Relaxed point defects in SrPbTe2 (P4/mmm)

Each is one defect in a periodic cell, named by the atoms that it adds and removes. Nearby atoms may have rearranged, and its site needn't be the most stable one. Unless it was free, the lattice is the bulk crystal's, which may come from another functional.

One Te vacancy (Pb16Sr16Te31), relaxed in r2SCAN+rVV10:
63
Lattice="0 0 13.1766 -9.3066 -9.3066 -19.765 9.3066 -9.3066 19.765" pbc="T T T"
Te -6.986 -11.602 -13.188
Sr -9.299 -9.307 -13.16
Te -6.986 -7.011 -13.188
Pb -6.988 -11.465 -9.883
Te -9.28 -9.307 -9.883
Pb -6.988 -7.148 -9.883
Te -6.986 -11.602 -6.578
Sr -9.299 -9.307 -6.607
Sr -4.638 -9.307 -6.597
Te -6.986 -7.011 -6.578
Pb -2.418 -16.184 -3.295
Pb -2.303 -11.792 -3.295
Pb -7.138 -11.147 -3.295
Te -4.656 -9.307 -3.295
Pb -7.138 -7.466 -3.295
Pb -2.303 -6.821 -3.295
Pb -2.418 -2.429 -3.295
Te -2.317 -16.292 0.014
Te -2.323 -11.651 -0.002
Sr -4.638 -9.307 0.007
Sr -0.008 -9.307 -0.001
Te -2.323 -6.962 -0.002
Te -2.317 -2.321 0.014
Pb -2.433 -16.105 3.293
Te 0.005 -13.962 3.293
Pb -2.248 -11.735 3.293
Te -4.636 -9.307 3.293
Te 0.001 -9.307 3.293
Pb -2.248 -6.879 3.293
Te 0.005 -4.651 3.293
Pb -2.433 -2.508 3.293
Te -2.317 -16.292 6.573
Sr 0.015 -13.965 6.583
Te -2.323 -11.651 6.589
Te 2.326 -11.627 6.588
Sr -0.008 -9.307 6.588
Te -2.323 -6.962 6.589
Te 2.326 -6.986 6.588
Sr 0.015 -4.648 6.583
Te -2.317 -2.321 6.573
Te 0.003 -13.946 9.882
Pb 2.282 -11.543 9.882
Te -0.014 -9.307 9.882
Te 4.647 -9.307 9.882
Pb 2.282 -7.07 9.882
Te 0.003 -4.667 9.882
Sr 0.015 -13.965 13.181
Sr 4.643 -13.963 13.192
Te 2.326 -11.627 13.175
Sr 4.651 -9.307 13.174
Te 2.326 -6.986 13.175
Sr 0.015 -4.648 13.181
Sr 4.643 -4.65 13.192
Te 4.663 -13.931 16.47
Pb 2.32 -11.587 16.47
Te 4.633 -9.307 16.47
Pb 2.32 -7.026 16.47
Te 4.663 -4.683 16.47
Sr 4.643 -13.963 19.748
Sr 4.643 -4.65 19.748
Sr 4.651 -9.307 19.766
Te 4.665 -13.936 23.058
Te 4.665 -4.677 23.058
